Relaxed structures from a DFT study of the etch step ClF3(g) → ClF (near the surface, with no covalent bond to it) + 2 F (each on 1 Si) (ClF3 breaking its Cl-F bond) on bare Si(100), with buckled dimers (p(2×2))

They can include metastable forms, forms that only their symmetry keeps from distorting, and reference structures, such as a clean host or a free molecule. Many lattices were held, and may come from another functional. Learned potentials proposed many of the starting structures, and made any amorphous part.

A slab (1 Cl, 3 F, 16 H and 56 Si atoms), relaxed in r2SCAN+rVV10 with the first 32 atoms held:
76
Lattice="10.8715 0 0 0 10.8715 0 0 0 25" pbc="T T F"
H 0.814 0.797 6.007
H 6.227 0.815 6
H 1.92 1.904 6.007
H 7.338 1.927 6
H 3.515 3.532 6.007
H 8.969 3.509 6
H 4.622 4.638 6.007
H 10.08 4.62 6
H 6.25 6.233 6.007
H 0.791 6.251 6
H 7.356 7.339 6.007
H 1.903 7.362 6
H 3.533 8.945 6
H 8.951 8.968 6.007
H 4.644 10.056 6
H 10.057 10.074 6.007
Si 0 0 6.928
Si 5.436 0 6.928
Si 2.718 2.718 6.928
Si 8.154 2.718 6.928
Si 0 5.436 6.928
Si 5.436 5.436 6.928
Si 2.718 8.154 6.928
Si 8.154 8.154 6.928
Si 4.077 1.359 8.287
Si 9.513 1.359 8.287
Si 1.359 4.077 8.287
Si 6.795 4.077 8.287
Si 4.077 6.795 8.287
Si 9.513 6.795 8.287
Si 1.359 9.513 8.287
Si 6.795 9.513 8.287
Si 8.146 0.01 9.643
Si 5.477 2.679 9.636
Si 10.835 2.759 9.644
Si 8.16 5.426 9.648
Si 2.698 5.456 9.64
Si 0.046 8.109 9.638
Si 5.397 8.184 9.645
Si 2.728 10.861 9.646
Si 1.348 1.384 10.916
Si 4.093 4.067 10.884
Si 6.767 6.8 10.929
Si 9.541 9.49 10.897
Si 6.814 1.348 11.087
Si 9.501 4.101 11.089
Si 1.372 6.782 11.103
Si 4.052 9.517 11.085
Si 10.87 0.002 12.235
Si 2.708 2.763 12.217
Si 5.39 5.441 12.245
Si 8.161 8.155 12.227
Si 8.167 2.717 12.489
Si 10.862 5.439 12.51
Si 2.715 8.157 12.513
Si 5.441 10.859 12.468
Si 4.024 1.442 13.692
Si 1.386 3.962 13.747
Si 6.703 4.12 13.732
Si 6.805 9.383 13.737
Si 9.659 1.364 13.764
Si 4.179 6.764 13.774
Si 9.514 6.956 13.77
Si 1.197 9.501 13.772
Si 1.956 0.707 14.482
Si 7.441 6.197 14.503
Si 8.855 10.181 14.5
Si 4.878 3.244 14.939
Si 3.171 4.959 14.914
Si 0.436 2.311 15.188
Si 5.853 7.746 15.159
Si 10.421 8.599 15.233
F 5.279 2.756 16.419
F 2.739 5.309 16.446
Cl 4.972 5.674 17.694
F 6.545 5.938 18.102
